Relaxed structures: I4/mmm Nd2O2Te(103) on P21/m HfS3(001)

3 cells of Nd2O2Te(103) on 6 of HfS3(001), with [33-1] along [010]; the film is strained by +2.7% and −0.4% in the plane and −0.6% along its normal. The learned potential PET-MAD placed the film on the substrate, for up to three pairs of terminations. DFT then relaxed up to 6 Å on each side of the interface, with the rest of the substrate held and the rest of the film rigid, and the same atoms of each slab alone.

The interface (36 Hf, 42 Nd, 42 O, 108 S and 21 Te atoms), relaxed in r2SCAN+rVV10:
249
Lattice="-10.7726 0 0 -3.5909 -10.1914 0 0 0 60.48" pbc="T T F"
S -13.471 -8.275 7.521
S -9.88 -8.275 7.521
S -6.289 -8.275 7.521
S -9.873 -5.255 7.511
S -6.282 -5.255 7.511
S -2.692 -5.255 7.511
S -9.88 -3.179 7.521
S -6.289 -3.179 7.521
S -2.698 -3.179 7.521
S -9.873 -0.159 7.511
S -6.282 -0.159 7.511
S -2.692 -0.159 7.511
Hf -11.672 -9.314 9.07
Hf -8.081 -9.314 9.07
Hf -4.49 -9.314 9.07
Hf -11.672 -4.219 9.07
Hf -8.081 -4.219 9.07
Hf -4.49 -4.219 9.07
S -11.671 -6.766 9.971
S -8.081 -6.766 9.971
S -4.49 -6.766 9.971
S -8.081 -1.671 9.971
S -4.49 -1.671 9.971
S -0.899 -1.671 9.971
S -13.467 -9.317 10.918
S -9.876 -9.317 10.918
S -6.285 -9.317 10.918
S -9.876 -4.221 10.918
S -6.285 -4.221 10.918
S -2.694 -4.221 10.918
Hf -9.875 -6.768 11.815
Hf -6.284 -6.768 11.815
Hf -2.693 -6.768 11.815
Hf -9.875 -1.672 11.815
Hf -6.284 -1.672 11.815
Hf -2.693 -1.672 11.815
S -11.67 -7.812 13.361
S -8.079 -7.812 13.361
S -4.489 -7.812 13.361
S -11.67 -5.739 13.376
S -8.079 -5.739 13.376
S -4.489 -5.739 13.376
S -11.67 -2.716 13.361
S -8.079 -2.716 13.361
S -4.489 -2.716 13.361
S -8.079 -0.643 13.376
S -4.489 -0.643 13.376
S -0.898 -0.643 13.376
S -13.466 -9.167 16.418
S -9.875 -9.167 16.418
S -6.284 -9.167 16.418
S -9.875 -7.094 16.434
S -6.284 -7.094 16.434
S -2.693 -7.094 16.434
S -9.875 -4.071 16.418
S -6.284 -4.071 16.418
S -2.693 -4.071 16.418
S -9.875 -1.998 16.434
S -6.284 -1.998 16.434
S -2.693 -1.998 16.434
Hf -11.67 -8.138 17.979
Hf -8.079 -8.138 17.979
Hf -4.489 -8.138 17.979
Hf -11.67 -3.042 17.979
Hf -8.079 -3.042 17.979
Hf -4.489 -3.042 17.979
S -11.67 -5.589 18.881
S -8.079 -5.589 18.881
S -4.489 -5.589 18.881
S -8.079 -0.493 18.881
S -4.489 -0.493 18.881
S -0.898 -0.493 18.881
S -13.466 -8.138 19.832
S -9.875 -8.138 19.832
S -6.284 -8.138 19.832
S -9.875 -3.043 19.832
S -6.284 -3.043 19.832
S -2.693 -3.043 19.832
Hf -9.875 -5.589 20.734
Hf -6.284 -5.589 20.734
Hf -2.693 -5.589 20.734
Hf -9.875 -0.494 20.734
Hf -6.284 -0.494 20.734
Hf -2.693 -0.494 20.734
S -11.67 -9.656 22.295
S -8.079 -9.656 22.295
S -4.489 -9.656 22.295
S -11.67 -6.633 22.279
S -8.079 -6.633 22.279
S -4.489 -6.633 22.279
S -11.67 -4.561 22.295
S -8.079 -4.561 22.295
S -4.489 -4.561 22.295
S -8.079 -1.538 22.279
S -4.489 -1.538 22.279
S -0.898 -1.538 22.279
S -13.466 -7.988 25.337
S -9.875 -7.988 25.337
S -6.284 -7.988 25.337
S -9.875 -2.892 25.337
S -6.284 -2.892 25.337
S -2.693 -2.892 25.337
S -9.875 -5.915 25.352
S -6.284 -5.915 25.352
S -2.693 -5.915 25.352
S -9.875 -0.819 25.352
S -6.284 -0.819 25.352
S -2.693 -0.819 25.352
Hf -11.67 -6.959 26.898
Hf -8.079 -6.959 26.898
Hf -4.489 -6.959 26.898
Hf -8.079 -1.863 26.898
Hf -4.489 -1.863 26.898
Hf -0.898 -1.863 26.898
S -11.673 -9.519 27.802
S -8.082 -9.492 27.795
S -4.483 -9.505 27.788
S -11.675 -4.414 27.82
S -8.078 -4.422 27.795
S -4.489 -4.397 27.814
S -9.863 -6.958 28.764
S -6.293 -6.955 28.766
S -2.698 -6.954 28.752
S -9.87 -1.866 28.76
S -6.29 -1.863 28.759
S -2.692 -1.863 28.753
Hf -9.881 -9.499 29.647
Hf -6.271 -9.488 29.634
Hf -13.479 -9.525 29.652
Hf -9.856 -4.418 29.65
Hf -6.293 -4.42 29.658
Hf -2.701 -4.394 29.67
S -11.716 -8.377 31.062
S -8.09 -3.323 31.119
S -4.453 -0.429 31.058
S -4.485 -8.482 31.226
S -4.468 -5.488 31.155
S -11.647 -3.339 31.222
S -0.915 -0.374 31.192
S -11.675 -5.428 31.283
S -8.094 -5.401 31.31
S -4.535 -3.409 31.311
S -8.095 -8.55 31.352
S -8.026 -0.248 31.371
O -10.967 -7.546 33.879
O -2.62 -4.136 33.873
O -5.035 -0.741 33.914
Nd -10.475 -9.706 34.545
Nd -6.809 -9.636 34.5
Nd -12.829 -6.291 34.485
Nd -9.164 -6.266 34.484
Nd -11.584 -2.85 34.485
Nd -4.477 -2.908 34.523
Te -14.043 -9.691 34.594
Te -5.694 -6.326 34.552
Te -8.082 -2.917 34.584
O -8.662 -8.429 35.228
O -11.043 -5.026 35.185
O -2.672 -1.622 35.191
O -6.408 -9.375 36.735
O -8.799 -5.978 36.735
O -11.196 -2.581 36.735
Te -11.774 -8.105 37.421
Nd -4.562 -8.066 37.366
Nd -6.958 -4.675 37.368
Te -3.398 -4.711 37.403
Nd -9.356 -1.277 37.374
Te -5.797 -1.318 37.424
Nd -8.259 -8.135 37.512
Nd -10.649 -4.742 37.491
Nd -2.272 -1.343 37.497
O -6.443 -6.855 38.168
O -8.841 -3.461 38.169
O -0.463 -0.061 38.168
O -4.115 -7.766 39.647
O -6.509 -4.369 39.647
O -8.903 -0.972 39.647
Nd -10.628 -9.909 40.311
Nd -13.022 -6.512 40.311
Nd -4.644 -3.115 40.311
Te -7.128 -9.914 40.361
Nd -3.629 -9.913 40.41
Te -9.521 -6.517 40.361
Nd -6.023 -6.516 40.41
Nd -8.417 -3.119 40.41
Te -1.143 -3.12 40.361
O -12.536 -8.664 41.075
O -4.158 -5.267 41.075
O -6.551 -1.87 41.075
O -10.239 -9.564 42.571
O -12.633 -6.166 42.571
O -4.254 -2.769 42.571
Nd -8.373 -8.309 43.235
Nd -10.767 -4.912 43.235
Nd -2.388 -1.515 43.235
Nd -12.147 -8.313 43.335
Te -4.873 -8.314 43.285
Te -7.266 -4.917 43.285
Nd -3.768 -4.916 43.335
Te -9.66 -1.52 43.285
Nd -6.162 -1.519 43.335
O -10.281 -7.064 43.999
O -1.902 -3.667 43.999
O -4.296 -0.27 43.999
O -7.984 -7.963 45.495
O -10.378 -4.566 45.495
O -1.999 -1.169 45.495
Te -10.996 -10.111 46.209
Nd -3.724 -10.106 46.159
Nd -6.118 -6.709 46.159
Te -2.618 -6.714 46.209
Nd -8.512 -3.312 46.159
Te -5.011 -3.317 46.209
Nd -7.498 -10.11 46.259
Nd -9.892 -6.713 46.259
Nd -1.513 -3.316 46.259
O -5.632 -8.861 46.923
O -8.026 -5.464 46.923
O -10.42 -2.067 46.923
O -14.098 -9.788 48.458
O -5.72 -6.391 48.458
O -8.113 -2.994 48.458
Nd -12.266 -8.485 49.093
Nd -3.887 -5.088 49.093
Nd -6.281 -1.691 49.093
Te -8.746 -8.53 49.237
Te -11.14 -5.133 49.237
Te -2.761 -1.736 49.237
Nd -5.247 -8.602 49.285
Nd -7.641 -5.205 49.285
Nd -10.035 -1.808 49.285
O -3.376 -7.277 49.909
O -5.77 -3.879 49.909
O -8.164 -0.482 49.909
O -11.876 -8.214 51.441
O -3.497 -4.817 51.441
O -5.891 -1.42 51.441
Nd -3.036 -7.035 52.176
Nd -10.077 -6.942 52.185
Te -6.488 -6.93 52.193
Nd -5.43 -3.638 52.176
Te -8.882 -3.533 52.193
Nd -1.698 -3.545 52.185
Nd -7.824 -0.241 52.176
Nd -4.092 -0.147 52.185
Te -0.503 -0.136 52.193
O -9.582 -9.135 52.867
O -11.976 -5.738 52.867
O -3.597 -2.341 52.867

The strained slab of I4/mmm Nd2O2Te(103) alone (42 Nd, 42 O and 21 Te atoms), relaxed in r2SCAN+rVV10:
105
Lattice="-10.7726 0 0 -3.5909 -10.1914 0 0 0 33.6" pbc="T T F"
O -11.012 -7.528 7.334
O -2.633 -4.131 7.334
O -5.027 -0.734 7.334
Te -14.134 -9.757 8.016
Nd -10.49 -9.7 8.034
Te -5.756 -6.36 8.016
Nd -12.884 -6.303 8.034
Te -8.149 -2.963 8.016
Nd -4.505 -2.906 8.034
Nd -6.811 -9.651 8.061
Nd -9.205 -6.254 8.061
Nd -11.599 -2.857 8.061
O -8.707 -8.446 8.75
O -11.101 -5.049 8.75
O -2.723 -1.652 8.75
O -6.455 -9.4 10.286
O -8.85 -6.003 10.286
O -11.243 -2.606 10.286
Te -11.83 -8.133 10.902
Nd -4.6 -8.088 10.87
Nd -6.994 -4.691 10.87
Te -3.451 -4.736 10.902
Nd -9.388 -1.293 10.87
Te -5.845 -1.339 10.902
Nd -8.3 -8.159 11.049
Nd -10.694 -4.762 11.049
Nd -2.316 -1.364 11.049
O -6.483 -6.874 11.679
O -8.877 -3.477 11.679
O -0.498 -0.08 11.679
O -4.163 -7.792 13.162
O -6.557 -4.395 13.162
O -8.951 -0.998 13.162
Nd -10.676 -9.935 13.826
Nd -13.07 -6.538 13.826
Nd -4.691 -3.141 13.826
Te -7.175 -9.94 13.877
Nd -3.677 -9.939 13.926
Te -9.569 -6.543 13.877
Nd -6.071 -6.542 13.926
Nd -8.465 -3.145 13.926
Te -1.19 -3.146 13.877
O -12.584 -8.69 14.591
O -4.205 -5.293 14.591
O -6.599 -1.896 14.591
O -10.286 -9.589 16.087
O -12.68 -6.192 16.087
O -4.302 -2.795 16.087
Nd -8.421 -8.335 16.751
Te -4.92 -8.34 16.801
Nd -10.815 -4.938 16.751
Te -7.314 -4.943 16.801
Te -9.708 -1.546 16.801
Nd -2.436 -1.541 16.751
Nd -12.194 -8.339 16.851
Nd -3.816 -4.942 16.851
Nd -6.21 -1.545 16.851
O -10.329 -7.09 17.515
O -1.95 -3.693 17.515
O -4.344 -0.296 17.515
O -8.031 -7.989 19.011
O -10.425 -4.592 19.011
O -2.047 -1.195 19.011
Te -11.044 -10.137 19.725
Nd -3.772 -10.132 19.675
Nd -6.166 -6.735 19.675
Te -2.665 -6.74 19.725
Nd -8.56 -3.338 19.675
Te -5.059 -3.343 19.725
Nd -7.546 -10.136 19.775
Nd -9.94 -6.739 19.775
Nd -1.561 -3.342 19.775
O -5.68 -8.887 20.439
O -8.074 -5.49 20.439
O -10.468 -2.093 20.439
O -14.146 -9.814 21.974
O -5.767 -6.417 21.974
O -8.161 -3.02 21.974
Nd -12.314 -8.511 22.609
Nd -3.935 -5.114 22.609
Nd -6.329 -1.717 22.609
Te -8.794 -8.556 22.753
Nd -5.295 -8.628 22.801
Te -11.188 -5.159 22.753
Nd -7.689 -5.23 22.801
Nd -10.083 -1.833 22.801
Te -2.809 -1.762 22.753
O -3.424 -7.302 23.425
O -5.818 -3.905 23.425
O -8.212 -0.508 23.425
O -11.924 -8.24 24.956
O -3.545 -4.843 24.956
O -5.939 -1.446 24.956
Nd -3.084 -7.061 25.692
Nd -10.125 -6.968 25.701
Te -6.535 -6.956 25.709
Nd -5.478 -3.664 25.692
Te -8.93 -3.559 25.709
Nd -1.746 -3.57 25.701
Nd -7.872 -0.267 25.692
Nd -4.14 -0.173 25.701
Te -0.551 -0.162 25.709
O -9.63 -9.161 26.383
O -12.024 -5.764 26.383
O -3.645 -2.366 26.383
